Relaxed structures from a DFT study of SiI2OC(CH3)(CHC(CH3)(O)) adsorbed on Si-terminated PtSi(011) (axes b < a < c)

They can include metastable forms and reference structures, such as a clean host or a free molecule. Learned potentials proposed many of the starting structures, and made any amorphous part.

A slab (C5H7I2O2Pt48Si49), relaxed in rev-vdW-DF2 with the first 48 atoms held:
113
Lattice="13.2958 0 0 -5.9615 11.8844 0 0 0 25" pbc="T T F"
Si 6.135 1.099 6
Si 12.101 1.52 6
Si 1.321 4.07 6
Si 7.286 4.491 6
Si -3.494 7.041 6
Si 2.472 7.462 6
Si 4.988 10.012 6
Si -2.342 10.433 6
Pt 3.877 0.831 6.859
Pt 8.06 2.352 6.859
Pt -0.938 3.802 6.859
Pt 3.245 5.323 6.859
Pt 7.544 6.773 6.859
Pt -1.569 8.294 6.859
Pt 2.729 9.744 6.859
Pt 6.912 11.265 6.859
Pt 10.164 0.376 7.21
Pt 1.167 1.826 7.21
Pt 5.35 3.347 7.21
Pt 9.648 4.797 7.21
Pt 0.535 6.318 7.21
Pt 4.834 7.768 7.21
Pt -4.279 9.289 7.21
Pt 0.019 10.739 7.21
Si 7.906 0.108 8.069
Si 10.422 2.658 8.069
Si 3.091 3.079 8.069
Si 5.607 5.629 8.069
Si -1.723 6.051 8.069
Si 0.793 8.601 8.069
Si 6.758 9.022 8.069
Si -4.021 11.572 8.069
Si 4.608 0.151 9.099
Si 7.124 2.701 9.099
Si -0.206 3.122 9.099
Si 2.31 5.672 9.099
Si 8.275 6.093 9.099
Si -2.505 8.643 9.099
Si 3.461 9.065 9.099
Si 5.977 11.615 9.099
Pt 0.567 0.984 9.958
Pt 4.866 2.433 9.958
Pt 9.049 3.955 9.958
Pt 0.051 5.405 9.958
Pt 4.234 6.926 9.958
Pt 8.533 8.376 9.958
Pt -0.58 9.897 9.958
Pt 3.719 11.347 9.958
Pt 11.181 1.956 10.246
Pt 2.136 3.443 10.248
Pt 6.935 0.465 10.258
Pt 6.358 4.942 10.261
Pt -2.673 6.405 10.288
Pt 1.546 7.909 10.264
Pt 5.802 9.38 10.262
Pt -3.27 10.886 10.279
Si 8.915 1.668 11.027
Si 2.865 1.301 11.114
Si -1.944 4.252 11.146
Si 4.127 4.609 11.121
Si 6.508 7.243 11.134
Si -0.699 7.607 11.111
Si 1.687 10.208 11.117
Si 7.793 10.54 11.125
Si -0.475 1.223 12.252
Si 5.484 1.651 12.288
Si 8.021 4.235 12.273
Si 0.718 4.616 12.278
Si 3.242 7.165 12.283
Si 9.188 7.596 12.293
Si -1.573 10.142 12.295
Si 4.386 10.534 12.288
Pt 10.483 0.989 12.953
Pt 1.52 2.427 12.964
Pt 5.709 3.961 13.049
Pt 0.912 6.93 13.012
Pt 7.791 1.918 13.1
Pt 10.011 5.384 13.079
Pt 5.2 8.376 13.063
Pt -3.905 9.9 13.064
Pt 0.395 11.339 13.083
Pt 3.585 0.438 13.225
Pt 3.013 4.862 13.201
Pt 7.235 6.389 13.228
Pt -1.804 7.869 13.214
Pt 2.421 9.36 13.223
Pt 6.67 10.821 13.215
Pt -1.253 3.397 13.397
Si 1.292 0.19 14.038
Si 9.669 3.122 14.079
Si -0.977 5.768 14.08
Si 2.664 11.687 14.067
Si 3.798 2.732 14.218
Si 4.948 6.105 14.19
Si 7.474 8.673 14.206
Si 0.137 9.096 14.199
Si -1.064 2.881 15.687
O 2.972 11.846 15.707
C 9.536 3.06 16.043
H 10.019 5.199 16.188
H 8.288 4.818 16.254
H 0.385 11.651 16.408
C 8.188 0.845 16.465
O 10.848 2.597 16.538
C 8.45 2.164 16.582
C 9.286 4.475 16.569
I -0.184 5.305 16.648
I 0.533 1.245 16.803
C 7.046 0.176 17.159
H 7.748 2.688 17.238
H 9.33 4.468 17.67
H 6.501 0.869 17.811
H 1.453 11.211 17.754

A slab (C5H7I2O2Pt48Si49), relaxed in rev-vdW-DF2 with the first 48 atoms held:
113
Lattice="13.2958 0 0 -5.9615 11.8844 0 0 0 25" pbc="T T F"
Si 6.135 1.099 6
Si 12.101 1.52 6
Si 1.321 4.07 6
Si 7.286 4.491 6
Si -3.494 7.041 6
Si 2.472 7.462 6
Si 4.988 10.012 6
Si -2.342 10.433 6
Pt 3.877 0.831 6.859
Pt 8.06 2.352 6.859
Pt -0.938 3.802 6.859
Pt 3.245 5.323 6.859
Pt 7.544 6.773 6.859
Pt -1.569 8.294 6.859
Pt 2.729 9.744 6.859
Pt 6.912 11.265 6.859
Pt 10.164 0.376 7.21
Pt 1.167 1.826 7.21
Pt 5.35 3.347 7.21
Pt 9.648 4.797 7.21
Pt 0.535 6.318 7.21
Pt 4.834 7.768 7.21
Pt -4.279 9.289 7.21
Pt 0.019 10.739 7.21
Si 7.906 0.108 8.069
Si 10.422 2.658 8.069
Si 3.091 3.079 8.069
Si 5.607 5.629 8.069
Si -1.723 6.051 8.069
Si 0.793 8.601 8.069
Si 6.758 9.022 8.069
Si -4.021 11.572 8.069
Si 4.608 0.151 9.099
Si 7.124 2.701 9.099
Si -0.206 3.122 9.099
Si 2.31 5.672 9.099
Si 8.275 6.093 9.099
Si -2.505 8.643 9.099
Si 3.461 9.065 9.099
Si 5.977 11.615 9.099
Pt 0.567 0.984 9.958
Pt 4.866 2.433 9.958
Pt 9.049 3.955 9.958
Pt 0.051 5.405 9.958
Pt 4.234 6.926 9.958
Pt 8.533 8.376 9.958
Pt -0.58 9.897 9.958
Pt 3.719 11.347 9.958
Pt 11.189 1.966 10.249
Pt 6.955 0.456 10.283
Pt 2.132 3.443 10.264
Pt 6.348 4.943 10.268
Pt -2.695 6.415 10.269
Pt 1.548 7.907 10.262
Pt 5.799 9.388 10.256
Pt -3.275 10.883 10.264
Si 2.834 1.304 11.13
Si 8.935 1.658 11.051
Si -1.964 4.281 11.097
Si 4.116 4.609 11.121
Si 6.515 7.246 11.116
Si -0.703 7.589 11.082
Si 7.791 10.549 11.127
Si 1.749 10.194 11.17
Si -0.432 1.221 12.282
Si 5.494 1.638 12.279
Si 8.016 4.211 12.274
Si 0.703 4.634 12.287
Si 3.188 7.188 12.277
Si 9.163 7.585 12.29
Si -1.639 10.17 12.261
Si 4.371 10.564 12.304
Pt 10.513 0.998 12.976
Pt 5.706 3.951 13.043
Pt 0.881 6.96 13.022
Pt 5.189 8.373 13.004
Pt 7.808 1.915 13.123
Pt 1.523 2.44 13.051
Pt 9.988 5.365 13.085
Pt -3.929 9.896 13.053
Pt 0.368 11.317 13.063
Pt 3.552 0.444 13.225
Pt -1.235 3.412 13.172
Pt 2.988 4.881 13.2
Pt 7.231 6.379 13.215
Pt -1.837 7.825 13.167
Pt 6.675 10.815 13.206
Pt 2.462 9.402 13.468
Si 0.067 9.089 14.024
Si 9.787 3.102 14.088
Si 4.938 6.108 14.084
Si 1.269 0.18 14.193
Si 3.787 2.737 14.189
Si -1.013 5.685 14.166
Si 7.462 8.677 14.204
Si 2.677 11.773 14.167
O 9.671 2.932 15.754
Si 2.729 9.153 15.789
H -0.911 2.956 16.063
C 2.96 11.851 16.118
H 6.754 0.088 16.428
C 10.497 1.999 16.385
C 10.18 0.697 16.499
H 7.608 1.651 16.476
I 0.015 8.917 16.648
O 3.13 10.497 16.647
C 7.676 0.591 16.755
C 11.763 2.592 16.903
H 10.921 0.063 16.992
I 3.753 7.296 17.094
H 12.343 1.86 17.478
H 11.543 3.465 17.538
H 7.759 0.517 17.851

A slab (C5H7I2O2Pt48Si49), relaxed in rev-vdW-DF2 with the first 48 atoms held:
113
Lattice="13.2958 0 0 -5.9615 11.8844 0 0 0 25" pbc="T T F"
Si 6.135 1.099 6
Si 12.101 1.52 6
Si 1.321 4.07 6
Si 7.286 4.491 6
Si -3.494 7.041 6
Si 2.472 7.462 6
Si 4.988 10.012 6
Si -2.342 10.433 6
Pt 3.877 0.831 6.859
Pt 8.06 2.352 6.859
Pt -0.938 3.802 6.859
Pt 3.245 5.323 6.859
Pt 7.544 6.773 6.859
Pt -1.569 8.294 6.859
Pt 2.729 9.744 6.859
Pt 6.912 11.265 6.859
Pt 10.164 0.376 7.21
Pt 1.167 1.826 7.21
Pt 5.35 3.347 7.21
Pt 9.648 4.797 7.21
Pt 0.535 6.318 7.21
Pt 4.834 7.768 7.21
Pt -4.279 9.289 7.21
Pt 0.019 10.739 7.21
Si 7.906 0.108 8.069
Si 10.422 2.658 8.069
Si 3.091 3.079 8.069
Si 5.607 5.629 8.069
Si -1.723 6.051 8.069
Si 0.793 8.601 8.069
Si 6.758 9.022 8.069
Si -4.021 11.572 8.069
Si 4.608 0.151 9.099
Si 7.124 2.701 9.099
Si -0.206 3.122 9.099
Si 2.31 5.672 9.099
Si 8.275 6.093 9.099
Si -2.505 8.643 9.099
Si 3.461 9.065 9.099
Si 5.977 11.615 9.099
Pt 0.567 0.984 9.958
Pt 4.866 2.433 9.958
Pt 9.049 3.955 9.958
Pt 0.051 5.405 9.958
Pt 4.234 6.926 9.958
Pt 8.533 8.376 9.958
Pt -0.58 9.897 9.958
Pt 3.719 11.347 9.958
Pt 6.368 4.928 10.238
Pt 6.952 0.47 10.259
Pt 11.174 1.966 10.267
Pt 2.13 3.438 10.266
Pt -2.672 6.41 10.26
Pt 1.544 7.908 10.26
Pt 5.792 9.398 10.27
Pt -3.271 10.874 10.28
Si 6.53 7.244 11.036
Si 2.841 1.293 11.124
Si 8.945 1.63 11.129
Si -1.965 4.266 11.116
Si 4.117 4.624 11.07
Si -0.689 7.583 11.123
Si 1.694 10.211 11.123
Si 7.792 10.563 11.132
Si -0.411 1.212 12.296
Si 5.538 1.626 12.303
Si 8.067 4.161 12.273
Si 0.711 4.606 12.276
Si 3.214 7.163 12.288
Si 9.217 7.588 12.29
Si -1.596 10.138 12.299
Si 4.398 10.549 12.287
Pt 5.712 3.958 12.976
Pt 10.035 5.392 13.027
Pt 0.898 6.918 13.045
Pt 5.207 8.331 13.022
Pt 0.399 11.332 13.045
Pt 10.555 0.967 13.053
Pt 1.548 2.424 13.1
Pt 7.256 6.356 13.089
Pt -3.926 9.866 13.114
Pt 3.571 0.428 13.228
Pt 7.848 1.889 13.215
Pt -1.223 3.387 13.196
Pt 3.012 4.887 13.16
Pt -1.791 7.843 13.216
Pt 2.438 9.336 13.203
Pt 6.702 10.814 13.238
Si 3.829 2.759 14.095
Si 5.005 6.076 14.087
Si 7.395 8.632 14.117
Si 1.291 0.183 14.175
Si 9.8 3.142 14.173
Si -1.005 5.676 14.172
Si 0.153 9.084 14.166
Si 2.689 11.616 14.173
O 7.372 8.309 15.757
C 5.126 6.104 16.04
H 9.678 6.976 15.964
Si 4.425 3.279 16.3
C 7.562 7.038 16.288
H 3.298 7.233 16.347
H 4.783 8.229 16.294
C 6.597 6.094 16.382
O 4.514 4.898 16.567
C 4.357 7.277 16.64
H 6.938 5.144 16.8
C 8.955 6.836 16.787
I 6.563 2.139 16.913
H 9.092 5.835 17.213
H 9.19 7.594 17.551
H 4.429 7.234 17.738
I 2.631 2.52 17.816

A slab (C5H7I2O2Pt48Si49), relaxed in rev-vdW-DF2 with the first 48 atoms held:
113
Lattice="13.2958 0 0 -5.9615 11.8844 0 0 0 25" pbc="T T F"
Si 6.135 1.099 6
Si 12.101 1.52 6
Si 1.321 4.07 6
Si 7.286 4.491 6
Si -3.494 7.041 6
Si 2.472 7.462 6
Si 4.988 10.012 6
Si -2.342 10.433 6
Pt 3.877 0.831 6.859
Pt 8.06 2.352 6.859
Pt -0.938 3.802 6.859
Pt 3.245 5.323 6.859
Pt 7.544 6.773 6.859
Pt -1.569 8.294 6.859
Pt 2.729 9.744 6.859
Pt 6.912 11.265 6.859
Pt 10.164 0.376 7.21
Pt 1.167 1.826 7.21
Pt 5.35 3.347 7.21
Pt 9.648 4.797 7.21
Pt 0.535 6.318 7.21
Pt 4.834 7.768 7.21
Pt -4.279 9.289 7.21
Pt 0.019 10.739 7.21
Si 7.906 0.108 8.069
Si 10.422 2.658 8.069
Si 3.091 3.079 8.069
Si 5.607 5.629 8.069
Si -1.723 6.051 8.069
Si 0.793 8.601 8.069
Si 6.758 9.022 8.069
Si -4.021 11.572 8.069
Si 4.608 0.151 9.099
Si 7.124 2.701 9.099
Si -0.206 3.122 9.099
Si 2.31 5.672 9.099
Si 8.275 6.093 9.099
Si -2.505 8.643 9.099
Si 3.461 9.065 9.099
Si 5.977 11.615 9.099
Pt 0.567 0.984 9.958
Pt 4.866 2.433 9.958
Pt 9.049 3.955 9.958
Pt 0.051 5.405 9.958
Pt 4.234 6.926 9.958
Pt 8.533 8.376 9.958
Pt -0.58 9.897 9.958
Pt 3.719 11.347 9.958
Pt -3.272 10.885 10.25
Pt 6.948 0.477 10.279
Pt 11.176 1.969 10.252
Pt 2.135 3.443 10.289
Pt 6.366 4.936 10.263
Pt -2.677 6.412 10.261
Pt 1.545 7.9 10.25
Pt 5.805 9.369 10.261
Si 2.856 1.301 11.102
Si 8.93 1.669 11.105
Si -1.968 4.274 11.125
Si 4.142 4.6 11.131
Si 6.534 7.227 11.12
Si -0.679 7.57 11.126
Si 1.691 10.202 11.077
Si 7.76 10.58 11.141
Si 4.435 10.503 12.236
Si -0.416 1.242 12.28
Si 5.586 1.651 12.274
Si 8.08 4.205 12.297
Si 0.74 4.576 12.305
Si 3.266 7.115 12.283
Si 9.223 7.574 12.299
Si -1.546 10.108 12.278
Pt 10.534 0.955 12.966
Pt 5.77 3.959 13.046
Pt 0.936 6.896 13.021
Pt -3.913 9.898 12.964
Pt 3.663 0.414 13.147
Pt 1.569 2.361 13.118
Pt 10.044 5.404 13.073
Pt 5.246 8.344 13.061
Pt 2.449 9.296 13.127
Pt 0.428 11.315 13.087
Pt 7.867 1.92 13.232
Pt -1.238 3.385 13.198
Pt 3.036 4.827 13.216
Pt 7.275 6.395 13.24
Pt -1.772 7.829 13.211
Pt 6.69 10.896 13.411
Si 2.691 11.611 13.98
Si 1.461 0.111 14.154
Si 3.884 2.698 14.181
Si 9.796 3.149 14.2
Si -0.963 5.68 14.184
Si 4.973 6.087 14.164
Si 7.531 8.712 14.158
Si 0.173 9.048 14.163
Si 6.123 11.131 15.697
O -4.412 11.744 15.828
H -1.72 11.393 15.885
C 7.714 8.938 16.137
C -3.684 10.671 16.328
C -4.193 9.425 16.431
I 3.443 10.757 16.35
H 8.126 6.845 16.528
H 6.401 7.283 16.636
O 6.731 9.902 16.615
H -3.511 8.666 16.824
C -2.308 11.049 16.757
C 7.422 7.626 16.854
I 12.188 1.379 17.006
H -1.786 10.205 17.226
H 3.61 0.008 17.464
H 7.523 7.768 17.942
